Relaxed structures from a DFT study of an O vacancy near the interface of amorphous Al2O3 on amorphous InGaZn4O7

They can include metastable forms and reference structures, such as a clean host or a free molecule. Learned potentials proposed many of the starting structures, and made any amorphous part.

A periodic cell (Al52Ga11In11O154Zn44, charge +1, net moment 1 μB), relaxed in HSE06:
272
Lattice="11 0 0 0 11 0 0 0 25.5228" pbc="T T T"
Al 3.609 1.35 0.007
Zn 3.561 4.39 0.033
Zn 0.535 1.341 0.165
O 5.506 3.903 0.18
O 8.535 7.767 0.176
Al 10.672 4.591 0.327
Zn 2.261 6.954 0.309
Zn 10.497 7.903 0.387
Zn 5.067 8.634 0.36
Ga 6.624 0.507 0.501
O 6.983 9.739 0.58
In 7.545 5.83 0.655
O 3.179 8.838 0.758
Zn 8.581 2.322 1.408
O 2.979 5.612 1.418
O 5.974 7.195 1.426
O 3.953 1.869 1.667
O 10.397 1.566 1.814
O 6.834 1.37 2.113
O 7.716 3.986 2.075
O 10.824 4.489 2.117
O 0.823 7.614 2.079
In 7.692 8.45 2.108
In 5.662 3.199 2.282
Zn 4.431 6.509 2.386
Zn 1.333 5.716 2.53
O 8.621 6.593 2.545
Zn 2.318 8.905 2.567
Zn 10.635 10.898 2.753
Ga 3.027 0.991 3.004
O 9.469 9.361 2.97
O 1.636 10.713 3.001
Zn 0.303 2.803 3.14
O 4.791 4.86 3.372
Zn 10.437 7.682 3.479
In 8.912 4.83 3.618
O 3.752 7.928 3.59
O 2.147 2.466 3.746
O 6.894 9.549 3.663
O 4.34 0.019 3.836
Zn 6.271 0.598 3.821
O 5.46 2.495 4.392
O 1.898 5.516 4.415
Zn 5.186 8.975 4.44
Ga 8.591 9.989 4.608
O 10.172 3.402 4.696
In 3.313 3.888 4.734
O 10.24 0.146 4.775
Zn 5.735 5.738 4.81
O 0.904 8.476 4.808
O 9.887 6.345 4.998
Zn 2.559 7.339 5.037
Zn 1.091 10.447 5.019
O 7.531 4.976 5.261
O 7.61 0.397 5.361
O 6.311 7.359 5.602
Zn 4.231 0.595 5.697
In 0.354 4.854 5.728
Zn 9.414 1.541 5.88
Ga 8.089 6.833 5.929
O 8.848 8.655 5.871
In 6.457 3.185 6.111
O 4.679 4.637 6.141
O 2.358 0.289 6.217
O 4.921 9.764 6.208
O 1.889 3.638 6.531
In 10.721 8.042 6.485
O 3.259 7.674 6.793
Zn 6.551 10.729 6.889
O 5.381 1.455 7.081
Zn 1.55 1.79 7.131
O 8.126 2.405 7.109
O 0.46 6.246 7.32
Zn 5.308 8.095 7.254
Zn 2.933 9.635 7.298
O 10.703 1.43 7.594
O 8.569 6.785 7.747
O 0.911 9.194 7.689
Ga 4.69 5.036 7.963
O 6.252 4.061 8.234
Zn 2.018 7.159 8.151
O 6.638 9.456 8.366
Zn 9.568 2.7 8.463
Zn 2.294 4.045 8.509
Zn 4.193 1.125 8.623
O 5.376 6.616 8.568
Zn 0.122 10.734 8.573
Zn 6.879 2.26 8.748
O 2.572 2.143 8.873
Zn 7.449 5.508 8.9
O 3.843 10.23 8.945
Zn 10.403 5.708 8.99
In 8.256 8.417 9.115
O 9.029 4.337 9.326
O 9.466 10.052 9.521
O 1.008 4.739 9.656
O 2.505 7.479 9.91
O 5.661 1.353 9.962
O 8.483 1.961 10.043
Zn 5.636 10.116 10.083
O 1.172 10.883 10.215
O 10.447 7.179 10.274
O 7.48 6.941 10.378
Zn 5.411 7.085 10.463
Ga 8.54 0.252 10.69
In 2.822 9.495 10.685
In 2.162 1.63 10.908
Ga 1.135 7.083 11.045
Ga 8.487 3.584 11.13
Zn 10.73 9.744 11.224
O 4.74 8.728 11.255
O 7.196 10.21 11.252
Ga 5.426 2.462 11.404
O 3.715 3.143 11.436
O 6.673 3.855 11.369
Zn 0.447 4.368 11.457
Zn 8.976 6.915 11.708
O 3.476 0.243 11.781
O 9.602 4.901 11.852
O 9.775 0.25 12.03
O 0.678 2.557 12.046
O 1.21 8.707 11.954
Zn 3.454 4.916 12.107
O 4.986 6.068 12.123
O 1.662 5.761 12.271
O 9.41 8.613 12.61
Zn 6.572 5.243 12.838
O 8.549 2.556 12.897
Ga 10.219 1.739 12.955
Zn 7.761 9.567 13.007
O 5.635 1.613 13.141
Zn 4.758 7.837 13.05
Al 4.082 0.518 13.381
Zn 0.064 8.623 13.635
O 8.051 6.236 13.655
Zn 9.737 5.319 13.809
O 3.019 7.548 13.937
Ga 7.179 2.357 14.125
Al 1.965 6.115 14.132
O 6.39 8.357 14.111
O 3.12 1.67 14.194
Zn 1.509 2.744 14.159
Zn 4.381 3.132 14.23
O 2.856 4.476 14.183
O 0.219 6.789 14.305
O 4.249 10.01 14.348
O 0.12 1.287 14.415
O 10.812 3.94 14.439
O 6.25 4.006 14.381
O 7.251 10.677 14.594
O 1.268 9.692 14.785
Al 7.598 7.334 15
Al 2.868 8.957 14.964
Al 5.821 9.797 15.254
Al 0.381 0.031 15.542
O 7.848 1.891 15.798
O 9.037 7.859 15.899
Al 8.151 0.181 16.004
O 4.372 5.687 16.048
O 1.804 5.965 16.003
O 9.742 10.441 15.974
Al 5.944 4.79 16.078
Al 0.191 6.768 16.099
O 4.615 3.233 16.212
Al 10.876 3.886 16.164
Al 3.017 4.442 16.185
O 6.809 6.399 16.235
O 1.589 3.258 16.273
O 5.372 0.189 16.56
O 3.184 8.433 16.604
O 10.14 5.485 16.669
O 6.351 8.91 16.701
O 0.96 0.56 17.028
O 7.437 4.186 16.991
Al 9.749 8.998 16.996
O 0.36 8.246 17.08
Al 4.889 1.78 17.18
O 9.912 2.956 17.24
Al 3.543 6.5 17.448
Al 1.664 2.005 17.543
Al 8.023 2.576 17.522
Al 8.591 5.378 17.589
O 7.76 10.976 17.739
Al 6.439 7.468 17.803
Al 1.943 8.676 17.851
O 3.321 1.536 17.973
O 3.096 4.746 17.965
Al 6.101 10.243 17.983
O 6.222 2.36 18.238
O 5.041 6.579 18.465
O 7.79 6.604 18.586
O 2.426 7.209 18.634
O 9.51 9.439 18.697
O 1.126 2.948 18.931
O 2.223 10.055 18.86
O 8.851 1.89 19.043
Al 10.236 3.087 19.102
O 9.172 4.571 19.136
O 6.004 8.829 19.09
Al 8.96 0.138 19.245
O 5.109 0.146 19.322
Al 3.345 0.345 19.278
Al 2.529 4.194 19.513
Al 5.765 3.111 19.746
O 3.965 3.115 20.124
O 6.461 4.705 20.08
O 1.141 5.301 20.071
Al 5.198 5.939 20.1
Al 10.018 8.509 20.088
Al 8.182 5.634 20.174
O 0.743 8.419 20.168
O 10.685 0.258 20.281
Al 2.03 6.965 20.339
Al 1.187 10.156 20.44
O 9.34 7.003 20.487
O 3.575 5.582 20.648
Al 5.054 8.646 20.574
O 7.774 10.83 20.565
O 2.458 0.427 20.809
Al 6.12 0.35 20.861
O 10.544 3.032 20.941
O 3.325 8.335 20.979
O 5.919 2.071 21.165
O 5.858 7.165 21.206
Al 0.566 4.374 21.423
Al 10.747 1.437 21.677
O 9.524 9.197 21.663
O 5.301 9.998 21.655
Al 4.274 2.633 21.86
O 2.18 3.777 22.046
O 8.362 5.561 22.041
O 1.832 6.642 22.138
Al 9.019 7.305 22.205
Al 8.412 10.501 22.236
O 0.95 10.086 22.376
O 9.238 1.143 22.538
Al 3.279 5.34 22.512
Al 2.349 0.331 22.594
Al 2.977 8.074 22.742
O 3.962 1.156 22.788
O 4.709 4.085 22.831
O 1.065 1.628 22.942
O 6.84 0.324 22.999
O 10.777 4.821 22.963
O 7.626 7.944 23.017
Al 5.97 7.223 23.089
O 4.206 6.832 23.172
Al 8.945 4.59 23.347
O 10.425 7.5 23.289
O 7.547 3.387 23.41
Al 10.609 9.319 23.37
Al 5.067 10.569 23.379
O 3.258 9.851 23.483
Al 7.892 1.667 23.551
Al 0.808 6.361 23.644
Al 1.633 3.279 23.765
O 8.958 9.957 23.903
Al 6.035 4.223 24.012
O 2.272 5.105 24.09
O 5.748 8.874 24.09
O 6.526 5.885 24.221
O 1.92 7.882 24.201
Al 7.687 8.903 24.553
O 3 2.745 24.754
Al 2.104 9.578 24.987
O 5.038 0.411 25.077
O 0.382 3.173 25.096
O 9.058 4.747 25.13
O 0.286 9.549 25.084
O 7.993 1.483 25.277
O 0.341 6.153 25.417
O 2.163 0.326 25.491

A periodic cell (Al52Ga11In11O154Zn44, charge +1, net moment 1 μB), relaxed in HSE06:
272
Lattice="11 0 0 0 11 0 0 0 25.5228" pbc="T T T"
Al 3.618 1.357 0.008
Zn 3.57 4.396 0.032
Zn 0.546 1.345 0.159
O 5.517 3.898 0.167
O 8.548 7.769 0.168
Al 10.685 4.593 0.322
Zn 2.259 6.962 0.32
Zn 5.076 8.645 0.35
Zn 10.507 7.908 0.382
Ga 6.639 0.509 0.491
In 7.561 5.833 0.646
O 6.998 9.742 0.568
O 3.19 8.844 0.761
Zn 8.6 2.323 1.399
O 2.983 5.615 1.418
O 5.987 7.204 1.405
O 3.948 1.879 1.67
O 10.41 1.567 1.808
O 6.85 1.367 2.105
O 7.741 3.988 2.06
O 10.841 4.489 2.108
O 0.836 7.614 2.08
In 7.697 8.449 2.098
In 5.696 3.201 2.26
Zn 4.445 6.527 2.367
Zn 1.338 5.716 2.536
O 8.634 6.596 2.541
Zn 2.333 8.901 2.574
Zn 10.631 10.898 2.744
Ga 3.025 0.983 2.997
O 9.473 9.359 2.959
O 1.633 10.707 2.996
Zn 0.298 2.811 3.14
O 4.84 4.877 3.315
Zn 10.437 7.676 3.472
In 8.897 4.835 3.63
O 3.755 7.917 3.6
O 6.89 9.547 3.646
O 4.337 0.017 3.831
Zn 6.263 0.614 3.82
O 2.141 2.45 3.773
O 5.478 2.512 4.365
O 1.908 5.479 4.423
Zn 5.209 8.947 4.462
In 3.38 3.877 4.616
Ga 8.579 9.981 4.591
O 10.171 3.413 4.686
O 10.23 0.143 4.769
Zn 5.703 5.736 4.838
O 0.901 8.453 4.818
O 9.899 6.347 5
Zn 2.565 7.317 5.049
Zn 1.072 10.418 5.001
O 7.598 0.384 5.349
O 7.525 5.012 5.27
O 6.286 7.375 5.599
Zn 4.21 0.575 5.684
In 0.339 4.863 5.725
Zn 9.364 1.511 5.882
Ga 8.063 6.838 5.931
O 8.835 8.649 5.851
O 4.607 4.61 6.079
O 2.334 0.263 6.205
In 6.389 3.222 6.161
O 4.914 9.755 6.22
In 10.697 8.025 6.488
O 1.766 3.621 6.664
O 3.244 7.678 6.807
Zn 6.538 10.762 6.89
O 5.331 1.453 7.048
Zn 1.477 1.721 7.095
O 8.104 2.395 7.094
O 0.455 6.239 7.345
Zn 5.297 8.093 7.277
Zn 2.943 9.635 7.291
O 10.659 1.389 7.611
O 8.576 6.812 7.747
O 0.895 9.165 7.71
Zn 4.604 5.116 7.953
O 6.231 4.044 8.21
Zn 1.978 7.23 8.166
Zn 9.543 2.718 8.445
O 6.646 9.539 8.392
Ga 2.255 3.988 8.47
Zn 4.199 1.146 8.611
O 5.459 6.68 8.602
Zn 0.098 10.706 8.59
Zn 6.882 2.317 8.78
O 2.558 2.176 8.866
Zn 7.346 5.539 8.864
O 3.821 10.26 8.943
Zn 10.354 5.702 8.975
In 8.215 8.432 9.112
O 8.972 4.358 9.312
O 0.906 4.485 9.552
O 9.466 10.032 9.564
O 2.512 7.473 9.93
O 5.65 1.363 9.96
O 8.484 1.972 10.047
Zn 5.641 10.156 10.097
O 1.178 10.903 10.214
O 10.504 7.114 10.299
O 7.508 6.968 10.408
Zn 5.417 7.117 10.467
Ga 8.541 0.267 10.703
In 2.833 9.515 10.683
In 2.153 1.637 10.932
Ga 8.477 3.608 11.107
Ga 1.157 7.131 11.097
O 4.743 8.761 11.267
Zn 10.735 9.779 11.255
O 7.186 10.257 11.288
Ga 5.419 2.47 11.404
O 3.705 3.154 11.419
O 6.664 3.861 11.379
Zn 0.448 4.377 11.444
Zn 9 6.926 11.704
O 3.478 0.26 11.789
O 9.612 4.896 11.844
O 9.784 0.286 12.038
O 1.224 8.751 11.978
O 0.693 2.576 12.073
Zn 3.484 4.924 12.118
O 4.995 6.091 12.13
O 1.672 5.746 12.245
O 9.426 8.63 12.611
Zn 6.58 5.258 12.837
O 8.547 2.581 12.903
Ga 10.216 1.774 12.975
Zn 7.767 9.573 13.012
O 5.632 1.627 13.146
Zn 4.766 7.855 13.054
Al 4.09 0.522 13.389
O 8.064 6.242 13.654
Zn 0.058 8.638 13.659
Zn 9.735 5.309 13.801
O 3.016 7.55 13.928
Ga 7.182 2.373 14.127
Al 1.969 6.111 14.13
O 6.401 8.362 14.116
O 3.128 1.67 14.207
Zn 1.518 2.745 14.159
Zn 4.39 3.134 14.24
O 2.866 4.48 14.176
O 0.226 6.789 14.289
O 4.256 10.008 14.35
O 0.125 1.292 14.421
O 10.814 3.938 14.438
O 6.252 4.02 14.384
O 7.256 10.684 14.598
O 1.275 9.698 14.798
Al 7.611 7.337 14.999
Al 2.873 8.955 14.964
Al 5.83 9.801 15.258
Al 0.387 0.041 15.55
O 7.853 1.9 15.799
O 9.059 7.859 15.889
Al 8.158 0.19 16.005
O 4.377 5.695 16.046
O 1.798 5.961 15.994
O 9.748 10.445 15.973
Al 5.95 4.8 16.08
Al 0.187 6.773 16.087
O 4.622 3.241 16.218
Al 10.883 3.891 16.164
Al 3.021 4.45 16.187
O 6.82 6.406 16.236
O 1.597 3.263 16.272
O 5.378 0.192 16.562
O 3.193 8.427 16.601
O 10.142 5.488 16.664
O 6.369 8.917 16.704
O 0.959 0.569 17.039
O 7.441 4.192 16.993
Al 9.759 9.002 16.995
O 0.369 8.246 17.077
Al 4.897 1.784 17.182
O 9.92 2.96 17.239
Al 1.671 2.012 17.546
Al 8.03 2.582 17.524
Al 3.557 6.508 17.451
Al 8.598 5.382 17.588
O 7.768 10.986 17.739
Al 6.45 7.475 17.805
Al 1.95 8.675 17.85
O 3.327 1.539 17.971
O 3.103 4.756 17.963
Al 6.111 10.25 17.985
O 6.231 2.364 18.237
O 5.056 6.581 18.463
O 7.803 6.611 18.585
O 2.439 7.213 18.634
O 9.518 9.443 18.693
O 1.135 2.958 18.931
O 2.235 10.057 18.855
O 8.859 1.897 19.044
Al 10.245 3.093 19.101
O 9.182 4.576 19.134
O 6.011 8.835 19.089
Al 8.97 0.144 19.244
O 5.119 0.153 19.32
Al 3.355 0.347 19.275
Al 2.539 4.202 19.514
Al 5.775 3.116 19.746
O 3.975 3.121 20.119
O 6.472 4.711 20.079
O 1.151 5.308 20.071
Al 5.209 5.943 20.101
Al 10.028 8.513 20.085
Al 8.194 5.639 20.174
O 0.753 8.424 20.161
O 10.696 0.263 20.276
Al 2.04 6.971 20.339
Al 1.198 10.16 20.435
O 9.353 7.006 20.485
O 3.585 5.588 20.646
Al 5.063 8.651 20.574
O 7.783 10.833 20.562
O 2.467 0.431 20.805
Al 6.13 0.356 20.861
O 10.554 3.037 20.94
O 3.334 8.341 20.979
O 5.928 2.076 21.164
O 5.869 7.17 21.204
Al 0.577 4.378 21.42
Al 10.758 1.44 21.673
O 9.535 9.201 21.658
O 5.309 10.004 21.652
Al 4.281 2.638 21.856
O 2.191 3.78 22.04
O 8.373 5.566 22.038
O 1.843 6.649 22.137
Al 9.032 7.31 22.202
Al 8.423 10.504 22.232
O 0.961 10.089 22.37
O 9.248 1.146 22.532
Al 3.29 5.345 22.51
Al 2.36 0.334 22.59
Al 2.988 8.078 22.743
O 3.972 1.16 22.783
O 4.719 4.09 22.824
O 1.077 1.631 22.937
O 6.85 0.329 22.994
O 10.789 4.826 22.959
O 7.637 7.949 23.012
Al 5.981 7.227 23.086
O 4.217 6.835 23.169
Al 8.958 4.593 23.341
O 10.439 7.506 23.285
O 7.559 3.391 23.4
Al 10.621 9.324 23.366
Al 5.076 10.576 23.376
Al 7.903 1.672 23.543
O 3.267 9.855 23.482
Al 0.821 6.365 23.642
Al 1.645 3.282 23.761
O 8.971 9.961 23.898
Al 6.046 4.226 24.002
O 2.282 5.107 24.086
O 5.758 8.88 24.082
O 6.538 5.887 24.215
O 1.934 7.885 24.203
Al 7.7 8.907 24.547
O 3.012 2.75 24.75
Al 2.116 9.582 24.988
O 5.047 0.416 25.076
O 0.392 3.175 25.088
O 9.072 4.749 25.123
O 0.297 9.553 25.081
O 8.007 1.488 25.268
O 0.349 6.158 25.413
O 2.174 0.33 25.491

A periodic cell (Al52Ga11In11O154Zn44), relaxed in HSE06:
272
Lattice="11 0 0 0 11 0 0 0 25.5228" pbc="T T T"
Al 3.627 1.351 0.019
Zn 3.568 4.397 0.044
Zn 0.555 1.343 0.214
O 5.514 3.897 0.179
O 8.557 7.77 0.182
Al 10.689 4.587 0.33
Zn 2.236 7 0.378
Zn 10.514 7.905 0.417
Zn 5.086 8.634 0.38
Ga 6.636 0.506 0.515
O 6.999 9.736 0.584
In 7.568 5.829 0.675
O 3.198 8.857 0.771
Zn 8.602 2.303 1.429
O 2.994 5.623 1.416
O 6.003 7.201 1.437
O 3.986 1.848 1.673
O 10.414 1.552 1.834
O 6.869 1.366 2.119
O 7.74 3.991 2.066
O 10.851 4.486 2.112
O 0.86 7.612 2.067
In 7.734 8.463 2.127
In 5.686 3.197 2.3
Zn 4.453 6.506 2.397
Zn 1.356 5.7 2.552
O 8.649 6.596 2.552
Zn 2.342 8.928 2.615
Zn 10.712 10.903 2.838
Ga 3.052 0.98 3.031
O 9.515 9.363 2.987
O 1.674 10.715 3.01
Zn 0.324 2.799 3.153
O 4.809 4.858 3.368
Zn 10.484 7.691 3.508
In 8.924 4.828 3.632
O 3.787 7.931 3.599
O 2.182 2.491 3.701
O 6.947 9.575 3.675
O 4.398 0.03 3.839
Zn 6.325 0.635 3.869
O 5.572 2.513 4.385
O 1.916 5.528 4.426
Zn 5.238 8.978 4.441
Ga 8.637 9.991 4.644
O 10.173 3.399 4.675
O 10.25 0.165 4.813
In 3.317 3.89 4.751
Zn 5.743 5.731 4.832
O 0.923 8.435 4.803
O 9.937 6.322 5.015
Zn 2.588 7.345 5.048
O 7.557 5.012 5.273
Zn 0.997 10.381 5.288
O 7.66 0.394 5.42
O 6.332 7.371 5.591
Zn 4.25 0.54 5.711
In 0.37 4.818 5.734
Ga 8.113 6.84 5.919
O 8.909 8.624 5.869
Zn 9.4 1.565 5.959
O 4.683 4.651 6.135
O 2.413 0.309 6.234
In 6.447 3.212 6.171
O 4.973 9.739 6.212
O 1.889 3.585 6.462
In 10.786 7.951 6.53
O 3.224 7.713 6.827
Zn 6.564 10.735 6.914
O 5.403 1.439 7.051
Zn 1.565 1.783 7.14
O 8.171 2.527 7.165
Zn 5.303 8.086 7.239
O 0.528 6.188 7.373
O 0.77 9.506 7.397
Zn 2.84 9.608 7.376
O 10.699 1.502 7.59
O 8.611 6.786 7.75
Ga 4.516 5.008 8.009
Zn 2.386 6.617 8.161
O 6.098 4.034 8.267
O 6.654 9.476 8.4
Zn 2.258 4.056 8.514
O 5.415 6.597 8.54
Zn 4.24 1.166 8.597
Zn 9.778 2.881 8.584
Zn 0.025 10.826 8.567
Zn 6.992 2.345 8.785
Zn 7.279 5.565 8.848
O 2.605 2.143 8.872
Zn 10.273 5.684 8.928
O 3.842 10.261 8.943
In 8.274 8.424 9.094
O 0.509 4.109 9.375
O 8.784 4.42 9.362
O 9.445 10.07 9.574
O 2.392 7.541 9.815
O 5.713 1.377 9.943
O 8.571 2 10.081
Zn 5.642 10.138 10.075
O 10.426 7.113 10.243
O 1.138 10.893 10.188
O 7.454 7.016 10.394
Zn 5.416 7.119 10.433
In 2.807 9.52 10.647
Ga 8.516 0.293 10.728
In 2.13 1.645 10.868
Ga 1.093 7.152 11.02
Ga 8.429 3.635 11.121
O 4.707 8.739 11.235
Zn 10.728 9.816 11.237
Zn 0.382 4.339 11.312
O 7.144 10.304 11.314
Ga 5.401 2.445 11.394
O 6.623 3.848 11.423
O 3.692 3.127 11.457
Zn 8.952 6.911 11.687
O 3.435 0.257 11.783
O 9.586 4.909 11.849
O 1.189 8.741 11.949
O 9.747 0.265 12.085
O 0.687 2.574 12.075
Zn 3.45 4.918 12.073
O 1.619 5.725 12.139
O 4.961 6.088 12.097
O 9.388 8.609 12.595
Zn 6.531 5.258 12.846
O 8.531 2.593 12.923
Ga 10.2 1.781 12.969
Zn 4.733 7.85 13.025
Zn 7.749 9.573 13.005
O 5.605 1.613 13.156
Al 4.051 0.517 13.381
Zn 0.028 8.634 13.624
O 8.027 6.229 13.657
Zn 9.708 5.297 13.786
O 2.976 7.534 13.897
Ga 7.155 2.369 14.123
Zn 1.502 2.747 14.113
O 2.84 4.484 14.138
Al 1.924 6.094 14.082
O 6.363 8.349 14.11
O 3.104 1.658 14.23
Zn 4.362 3.127 14.22
O 0.198 6.786 14.261
O 4.224 9.996 14.341
O 0.1 1.305 14.428
O 6.225 4.015 14.39
O 10.81 3.952 14.434
O 7.236 10.661 14.605
O 1.245 9.688 14.778
Al 2.841 8.936 14.942
Al 7.58 7.331 14.992
Al 5.8 9.788 15.252
Al 0.371 0.039 15.536
O 7.825 1.888 15.8
O 9.03 7.86 15.883
Al 8.137 0.178 16.003
O 4.354 5.694 16.038
O 1.765 5.943 15.96
O 9.733 10.444 15.975
Al 5.926 4.792 16.077
Al 0.167 6.767 16.061
O 4.598 3.241 16.211
Al 10.878 3.892 16.155
Al 2.993 4.456 16.169
O 6.796 6.4 16.236
O 1.587 3.256 16.261
O 5.357 0.183 16.562
O 3.164 8.412 16.583
O 10.126 5.488 16.659
O 6.332 8.906 16.703
O 0.957 0.555 17.026
O 7.425 4.188 16.992
Al 9.745 8.995 16.988
O 0.352 8.234 17.065
Al 4.881 1.782 17.17
O 9.907 2.964 17.23
Al 1.665 2.002 17.529
Al 8.018 2.578 17.514
Al 3.55 6.501 17.453
Al 8.588 5.373 17.587
O 7.752 10.966 17.739
Al 6.439 7.465 17.802
Al 1.933 8.667 17.841
O 3.318 1.531 17.971
O 3.078 4.757 17.952
Al 6.092 10.24 17.985
O 6.216 2.356 18.23
O 5.048 6.567 18.464
O 7.793 6.603 18.583
O 2.431 7.21 18.633
O 9.512 9.434 18.69
O 1.126 2.949 18.917
O 2.225 10.047 18.85
O 8.853 1.886 19.029
Al 10.238 3.085 19.094
O 9.173 4.568 19.133
O 6.003 8.822 19.09
Al 8.958 0.134 19.24
O 5.109 0.139 19.329
Al 3.346 0.336 19.274
Al 2.529 4.194 19.504
Al 5.765 3.108 19.74
O 3.968 3.121 20.111
O 6.468 4.701 20.076
O 1.148 5.297 20.076
Al 5.207 5.936 20.105
Al 10.021 8.507 20.085
Al 8.189 5.632 20.176
O 0.747 8.415 20.162
O 10.688 0.254 20.274
Al 2.041 6.964 20.343
Al 1.191 10.15 20.439
O 9.343 7.002 20.483
O 3.581 5.585 20.644
Al 5.063 8.643 20.58
O 7.778 10.829 20.562
O 2.462 0.418 20.804
Al 6.125 0.351 20.875
O 10.554 3.026 20.93
O 3.333 8.332 20.98
O 5.918 2.073 21.158
O 5.873 7.162 21.206
Al 0.579 4.363 21.427
Al 10.756 1.433 21.673
O 9.528 9.195 21.657
O 5.312 9.99 21.662
Al 4.268 2.639 21.856
O 2.2 3.765 22.038
O 8.375 5.558 22.039
O 1.846 6.643 22.141
Al 9.033 7.303 22.205
Al 8.422 10.5 22.234
O 0.954 10.084 22.371
O 9.246 1.142 22.533
Al 3.29 5.336 22.515
Al 2.357 0.328 22.595
O 3.969 1.154 22.774
O 4.724 4.087 22.824
Al 2.991 8.068 22.751
O 1.077 1.629 22.927
O 6.849 0.328 22.985
O 10.788 4.812 22.96
O 7.641 7.939 23.023
Al 5.985 7.219 23.099
O 4.222 6.826 23.165
O 10.447 7.497 23.276
O 7.558 3.385 23.409
Al 8.956 4.59 23.352
Al 10.623 9.313 23.377
Al 5.077 10.564 23.386
O 3.269 9.847 23.478
Al 7.904 1.665 23.556
Al 0.832 6.359 23.656
Al 1.649 3.27 23.771
O 8.969 9.954 23.899
Al 6.044 4.221 24.019
O 2.278 5.091 24.081
O 5.76 8.869 24.096
O 6.543 5.882 24.225
O 1.947 7.872 24.215
Al 7.703 8.899 24.563
O 3.023 2.746 24.755
Al 2.123 9.578 24.995
O 5.056 0.412 25.07
O 0.397 3.165 25.098
O 9.075 4.749 25.129
O 0.304 9.538 25.08
O 8.005 1.477 25.277
O 0.348 6.152 25.415
O 2.175 0.334 25.464
